Relaxed structures from a DFT study of an O vacancy near the interface of SiO2 on the polar faces of 4H-SiC

They can include metastable forms and reference structures, such as a clean host or a free molecule. Learned potentials proposed many of the starting structures, and made any amorphous part.

A reaction's end (C91H10O63Si120), relaxed in HSE06:
284
Lattice="11.0972 0 0 -0.4268 11.089 0 -0.8096 0.6209 25.9901" pbc="T T T"
C 4.035 4.64 0.517
C 3.147 7.635 0.644
C 7.936 1.054 0.745
C 4.895 1.648 0.682
C 0.947 5.305 0.735
C 6.13 6.867 0.717
C 8.24 9.039 0.712
C 10.828 0.121 0.789
C 1.861 2.388 0.784
C 9.989 3.057 0.804
C 7.008 3.895 0.791
C 9.16 6.072 0.82
C 0.16 8.294 0.819
C 5.284 9.827 0.79
C 2.291 10.564 0.782
Si 2.73 5.859 1.181
Si 3.598 2.909 1.261
Si 5.713 5.134 1.304
Si 4.856 8.094 1.343
Si 7.011 10.334 1.286
Si 1.436 0.668 1.401
Si 6.571 2.182 1.365
Si 0.583 3.585 1.4
Si 8.714 4.324 1.404
Si -0.248 6.589 1.447
Si 7.83 7.327 1.357
Si 1.872 8.823 1.361
Si 9.956 9.504 1.386
Si 4.009 11.048 1.378
Si 9.609 1.371 1.512
C 2.737 5.846 3.132
C 6.579 2.154 3.248
C 3.604 2.904 3.18
C 5.713 5.114 3.203
C 7.862 7.322 3.239
C 4.865 8.077 3.224
C 1.891 8.807 3.244
C 7.02 10.317 3.2
C 1.454 0.671 3.276
C 9.587 1.391 3.344
C 0.604 3.612 3.275
C 8.721 4.359 3.273
C -0.234 6.573 3.298
C 9.985 9.523 3.266
C 4.021 11.038 3.253
Si 2.327 4.13 3.83
Si 4.436 6.344 3.827
Si 6.581 8.574 3.839
Si 6.158 0.431 3.868
Si 3.172 1.181 3.866
Si 0.198 1.898 3.93
Si 8.285 2.635 3.898
Si 5.296 3.39 3.851
Si 10.432 4.846 3.899
Si 7.425 5.597 3.858
Si 1.485 7.073 3.856
Si 9.57 7.806 3.892
Si 3.594 9.309 3.872
Si 0.605 10.027 3.887
Si 8.714 10.752 3.905
C 5.309 3.379 5.747
C 2.339 4.125 5.737
C 7.439 5.595 5.747
C 4.45 6.342 5.728
C 1.492 7.072 5.749
C 6.588 8.565 5.735
C 6.167 0.416 5.756
C 3.18 1.172 5.764
C 0.197 1.897 5.8
C 8.293 2.631 5.775
C 10.44 4.848 5.774
C 9.583 7.806 5.771
C 3.604 9.303 5.762
C 0.618 10.029 5.778
C 8.721 10.754 5.782
Si 1.479 0.667 6.405
Si 9.577 1.394 6.387
Si 6.583 2.136 6.378
Si 3.61 2.892 6.388
Si 0.638 3.628 6.383
Si 8.726 4.36 6.373
Si 5.727 5.109 6.358
Si 2.761 5.842 6.382
Si -0.217 6.577 6.37
Si 7.864 7.326 6.359
Si 4.884 8.066 6.367
Si 1.906 8.797 6.388
Si 10.009 9.53 6.399
Si 7.014 10.276 6.394
Si 4.035 11.026 6.39
C 8.739 4.354 8.249
C 5.733 5.106 8.237
C -0.203 6.578 8.243
C 7.872 7.33 8.23
C 1.486 0.668 8.292
C 9.584 1.388 8.257
C 6.587 2.123 8.258
C 3.619 2.883 8.284
C 0.652 3.625 8.258
C 2.766 5.837 8.276
C 4.896 8.061 8.258
C 1.914 8.795 8.275
C 10.018 9.533 8.28
C 7.022 10.278 8.282
C 4.041 11.02 8.283
Si 10.05 3.102 8.848
Si 7.001 3.854 8.831
Si 9.174 6.112 8.82
Si 7.883 0.915 8.912
Si 4.891 1.651 8.936
Si 1.918 2.398 8.925
Si 4.042 4.604 8.913
Si 1.062 5.342 8.909
Si 6.177 6.824 8.873
Si 3.198 7.561 8.904
Si 0.206 8.297 8.895
Si 8.305 9.043 8.897
Si 5.318 9.783 8.911
Si 2.341 10.521 8.91
Si -0.656 11.263 8.906
C 10.071 3.086 10.707
C 7.003 3.84 10.679
C 9.184 6.114 10.666
C 7.895 0.918 10.819
C 1.924 2.403 10.831
C 4.055 4.601 10.818
C 1.069 5.334 10.817
C 6.192 6.816 10.759
C 3.213 7.559 10.801
C 0.21 8.287 10.782
C 8.311 9.039 10.789
C 5.327 9.781 10.809
C 2.345 10.52 10.796
C -0.652 11.268 10.796
C 4.896 1.649 10.861
Si 8.752 4.348 11.086
Si 1.489 0.668 11.405
Si 6.624 2.158 11.444
Si 5.792 5.084 11.375
Si 2.784 5.838 11.441
Si -0.237 6.554 11.395
Si 7.903 7.29 11.374
Si 4.932 8.045 11.421
Si 1.917 8.79 11.397
Si 10.03 9.534 11.387
Si 7.037 10.276 11.429
Si 9.604 1.419 11.45
Si 3.616 2.894 11.502
Si 0.621 3.613 11.46
Si 4.043 10.998 11.465
C 8.767 4.33 12.809
C 1.498 0.664 13.263
C 5.844 5.069 13.252
C 2.813 5.852 13.342
C -0.253 6.523 13.299
C 7.931 7.256 13.266
C 4.97 8.031 13.33
C 1.914 8.785 13.266
C 10.042 9.544 13.255
C 7.044 10.274 13.315
C 9.605 1.443 13.424
C 6.645 2.171 13.373
C 0.587 3.613 13.42
C 4.052 10.978 13.386
C 3.601 2.91 13.473
Si 10.218 4.783 13.844
Si 7.663 5.427 13.78
Si 9.621 7.802 13.84
Si 8.379 2.873 13.867
Si 4.586 6.29 13.889
Si 1.458 7.067 13.885
Si 6.694 8.515 13.927
Si 3.624 9.194 13.934
Si 0.65 10.024 13.864
Si 8.754 10.763 13.92
Si 6.199 0.426 13.966
Si 3.179 1.127 13.973
Si 0.245 1.854 13.998
Si 5.373 3.405 13.95
Si 2.269 4.199 14.043
C 8.739 4.399 15.126
H 1.325 7.154 15.336
O 4.817 6.155 15.525
O 9.553 7.928 15.47
O 3.542 8.825 15.518
O 0.707 10.155 15.509
O 8.756 10.497 15.547
O 6.103 0.459 15.585
O 2.951 0.986 15.603
O 5.546 3.627 15.578
O 7.007 8.552 15.557
O 0.43 1.605 15.658
O 2.009 4.543 15.654
Si 8.495 8.988 16.111
Si 1.524 0.484 16.22
H 8.717 4.439 16.211
Si 5.216 4.91 16.501
Si 3.411 8.199 16.993
H 10.372 1.756 17.126
Si 2.441 5.188 17.086
O 2.548 6.816 17.123
Si 6.221 0.78 17.153
O 7.443 1.814 17.364
O 3.901 4.575 17.38
O 6.288 5.26 17.649
O 4.873 1.508 17.706
O 4.854 8.048 17.688
O 8.733 8.945 17.677
O 2.718 9.358 17.843
O 1.149 11.374 17.826
O 6.065 10.448 17.895
O 10.002 1.58 17.998
O 1.522 4.686 18.319
Si 8.593 2.197 18.434
O 8.712 3.824 18.557
Si 5.638 9.081 18.658
O 8.972 6.554 18.82
H 0.703 8.167 18.813
Si 1.68 10.139 18.769
Si 8.449 8.084 19.007
Si 4.507 2.237 19.11
O 0.518 9.059 19.113
O 2.952 2.664 19.243
Si 5.855 5.035 19.238
O 6.856 8.195 19.225
O 5.456 3.484 19.426
Si 8.67 5.122 19.534
Si 1.862 3.78 19.64
H 4.796 5.938 19.676
O 8.158 1.494 19.827
O 4.752 9.521 19.923
O 7.178 5.257 20.14
O 2.421 10.611 20.15
O 4.865 1.14 20.225
O 0.496 3.091 20.166
O 9.155 8.772 20.255
H -0.274 10.848 20.376
Si 3.986 10.743 20.631
O 9.732 4.883 20.716
O 2.405 4.724 20.869
Si 9.941 9.917 21.07
Si -0.536 3.626 21.309
Si 8.518 1.256 21.38
O 8.798 10.92 21.663
O 9.546 2.464 21.752
O 1.011 6.753 21.782
O 7.134 1.234 22.233
Si 1.625 5.298 22.179
O -0.326 9.09 22.202
O 4.481 10.691 22.175
O 0.408 4.244 22.494
Si 0.149 7.681 22.799
Si 5.531 11.568 23.064
O 9.945 6.8 23.238
O 2.518 5.529 23.508
O 5.092 1.49 23.934
O 8.812 4.461 24.128
O 1.122 7.935 24.076
O 4.083 3.705 24.244
O 6.179 10.657 24.215
O 9.719 2.026 24.344
O 5.048 6.002 24.33
O 3.911 8.202 24.293
O 6.649 8.249 24.312
O 2.53 1.629 24.424
O 2.362 10.142 24.36
O 8.704 10.36 24.406
O -0.035 11.243 24.361
Si 9.568 5.877 24.498
Si 3.651 5.185 24.617
Si 3.992 2.223 24.805
Si 5.289 7.522 24.842
Si 2.418 8.585 24.787
Si 7.285 9.682 24.841
Si 1.459 11.332 24.934
Si 9.604 11.63 24.922
Si 8.766 3.124 25.072
O -0.12 5.668 25.315
O 7.41 2.155 25.359
O 8.528 6.759 25.38
H 0.975 3.018 25.68
H 6.232 4.502 25.687
H -0.665 8.87 25.715
H 4.448 10.465 25.687
